Relaxed crystal structures

Ba6AuIn7O16 (I-42d), relaxed in r2SCAN:
{"group": "I-42d", "cell": {"a": 13.721, "c": 13.923}, "sites": [["Au", "4a", 0, 0, 0], ["Ba", "8c", 0, 0, 0.2366], ["Ba", "8d", 0.8652, 0.25, 0.125], ["Ba", "8d", 0.3901, 0.25, 0.125], ["In", "4b", 0, 0, 0.5], ["In", "8d", 0.1255, 0.25, 0.125], ["In", "16e", 0.015, 0.7608, 0.3584], ["O", "16e", 0.9302, 0.6841, 0.4473], ["O", "16e", 0.1558, 0.7248, 0.3165], ["O", "16e", 0.0559, 0.9004, 0.4053], ["O", "16e", 0.9681, 0.8075, 0.2238]]}

In2O (Pa-3), relaxed in r2SCAN:
{"group": "Pa-3", "cell": {"a": 6.896}, "sites": [["O", "4a", 0, 0, 0], ["In", "8c", 0.1715, 0.1715, 0.1715]]}

BaIn2O3 (P6322), relaxed in r2SCAN:
{"group": "P6_322", "cell": {"a": 5.872, "c": 8.188}, "sites": [["Ba", "2b", 0, 0, 0.25], ["In", "4f", "1/3", "2/3", 0.0802], ["O", "6g", 0.3225, 0, 0]]}

Ba3Au3InO6 (R-3m), relaxed in r2SCAN:
{"group": "R-3m", "cell": {"a": 10.995, "c": 7.911}, "sites": [["Ba", "9d", 0.5, 0, 0.5], ["Au", "9e", 0.5, 0, 0], ["In", "3a", 0, 0, 0], ["O", "18h", 0.1004, 0.8996, 0.1362]]}

BaAu6O4 (Fm-3m), relaxed in r2SCAN:
{"group": "Fm-3m", "cell": {"a": 14.043}, "sites": [["Ba", "8c", 0.25, 0.25, 0.25], ["Au", "48h", 0, 0.152, 0.152], ["O", "32f", 0.1458, 0.1458, 0.1458]]}

BaAu2O2 (I4/mmm), relaxed in r2SCAN:
{"group": "I4/mmm", "cell": {"a": 8.828, "c": 8.203}, "sites": [["Ba", "4d", 0, 0.5, 0.25], ["Au", "8h", 0.1687, 0.1687, 0], ["O", "8i", 0.3229, 0, 0]]}
